Relaxed structures: P63/m Ti3Se4(10-10) on Cmc21 ZrGeTe4(010)

4 cells of Ti3Se4(10-10) on 3 of ZrGeTe4(010), with [1-21-6] along [10-1]; the film is strained by −1.1% and −4.5% in the plane and +2.0% along its normal. The learned potential PET-MAD placed the film on the substrate, for up to three pairs of terminations. DFT then relaxed up to 6 Å on each side of the interface, with the rest of the substrate held and the rest of the film rigid, and the same atoms of each slab alone.

The strained slab of P63/m Ti3Se4(10-10) alone (64 Se and 48 Ti atoms), relaxed in r2SCAN+rVV10:
112
Lattice="3.9951 11.0912 0 -11.9854 0 0 0 0 32" pbc="T T F"
Se -4.594 1.36 6.771
Se -8.566 6.923 6.775
Se -7.54 3.458 6.877
Se 0.45 8.996 6.879
Ti -5.957 2.514 8.414
Ti -7.922 5.264 8.421
Ti 2.04 8.06 8.417
Ti 0.064 10.802 8.419
Se -7.584 1.338 9.884
Se -9.613 4.162 9.881
Se 0.408 6.884 9.885
Se -1.624 9.705 9.881
Se -4.148 1.671 10.149
Se -6.097 4.473 10.052
Se 1.893 10.02 10.051
Se -8.144 7.216 10.153
Se -11.156 0.997 10.349
Se -3.166 6.542 10.349
Se -1.157 3.777 10.356
Se -5.153 9.323 10.356
Ti -1.637 1.367 10.592
Ti -3.608 4.107 10.594
Ti -5.632 6.913 10.591
Ti -7.604 9.653 10.594
Ti -9.23 2.308 11.551
Ti 0.759 5.078 11.581
Ti -1.239 7.853 11.551
Ti -3.237 10.624 11.581
Ti -6.114 2.401 11.697
Ti -8.098 5.152 11.698
Ti 1.876 7.948 11.698
Ti -0.108 10.698 11.697
Ti -1.699 3.353 12.85
Ti -11.679 0.584 12.856
Ti -3.689 6.129 12.856
Ti -5.694 8.899 12.85
Se -2.205 0.893 12.982
Se -4.209 3.675 12.984
Se -6.2 6.439 12.981
Se -8.204 9.222 12.984
Se -9.144 0.282 13.106
Se 0.847 3.049 13.107
Se -1.154 5.828 13.106
Se -3.148 8.595 13.106
Se -5.74 0.564 13.379
Se -7.738 3.336 13.379
Se -9.735 6.109 13.379
Se 0.253 8.882 13.379
Ti -9.518 2.103 14.872
Ti 0.47 4.875 14.872
Ti -1.527 7.648 14.872
Ti -3.525 10.421 14.872
Se -11.554 0.663 15.503
Se -1.566 3.436 15.503
Se -3.564 6.209 15.503
Se -5.561 8.982 15.503
Se -7.728 1.282 16.443
Se -9.725 4.055 16.443
Se 0.262 6.828 16.443
Se -1.735 9.6 16.443
Ti 0.229 2.611 17.075
Ti -1.768 5.384 17.075
Ti -3.766 8.157 17.075
Ti -5.764 10.929 17.075
Se -1.558 1.381 18.573
Se -3.555 4.154 18.573
Se -5.553 6.926 18.573
Se -7.551 9.699 18.573
Se -10.156 1.65 18.852
Se -0.169 4.423 18.852
Se -2.166 7.196 18.852
Se -4.164 9.969 18.852
Se -5.125 1.007 19.063
Ti -7.619 1.341 19.13
Se -7.122 3.78 19.063
Ti -9.617 4.114 19.13
Se -9.12 6.553 19.063
Ti 0.371 6.887 19.13
Se 0.868 9.325 19.063
Ti -1.626 9.66 19.13
Ti -3.192 2.322 20.282
Ti -5.19 5.095 20.282
Ti -7.188 7.868 20.282
Ti 2.8 10.64 20.282
Ti -0.1 2.376 20.405
Ti -2.098 5.149 20.405
Ti -4.096 7.922 20.405
Ti -6.093 10.695 20.405
Ti -5.714 0.559 21.38
Ti -7.711 3.332 21.38
Ti -9.709 6.104 21.38
Ti 0.279 8.877 21.38
Se -8.165 0.914 21.65
Se -10.162 3.687 21.65
Se -0.174 6.46 21.65
Se -2.172 9.232 21.65
Se -3.224 0.22 21.941
Se -5.221 2.993 21.941
Se -7.219 5.766 21.941
Se 2.769 8.539 21.941
Se -11.661 0.585 22.101
Se -1.674 3.357 22.101
Se -3.671 6.13 22.101
Se -5.669 8.903 22.101
Ti -3.309 2.245 23.566
Ti -5.307 5.018 23.566
Ti -7.304 7.791 23.566
Ti 2.683 10.563 23.566
Se -2.105 1.012 25.247
Se -4.102 3.785 25.247
Se -6.1 6.557 25.247
Se -8.097 9.33 25.247
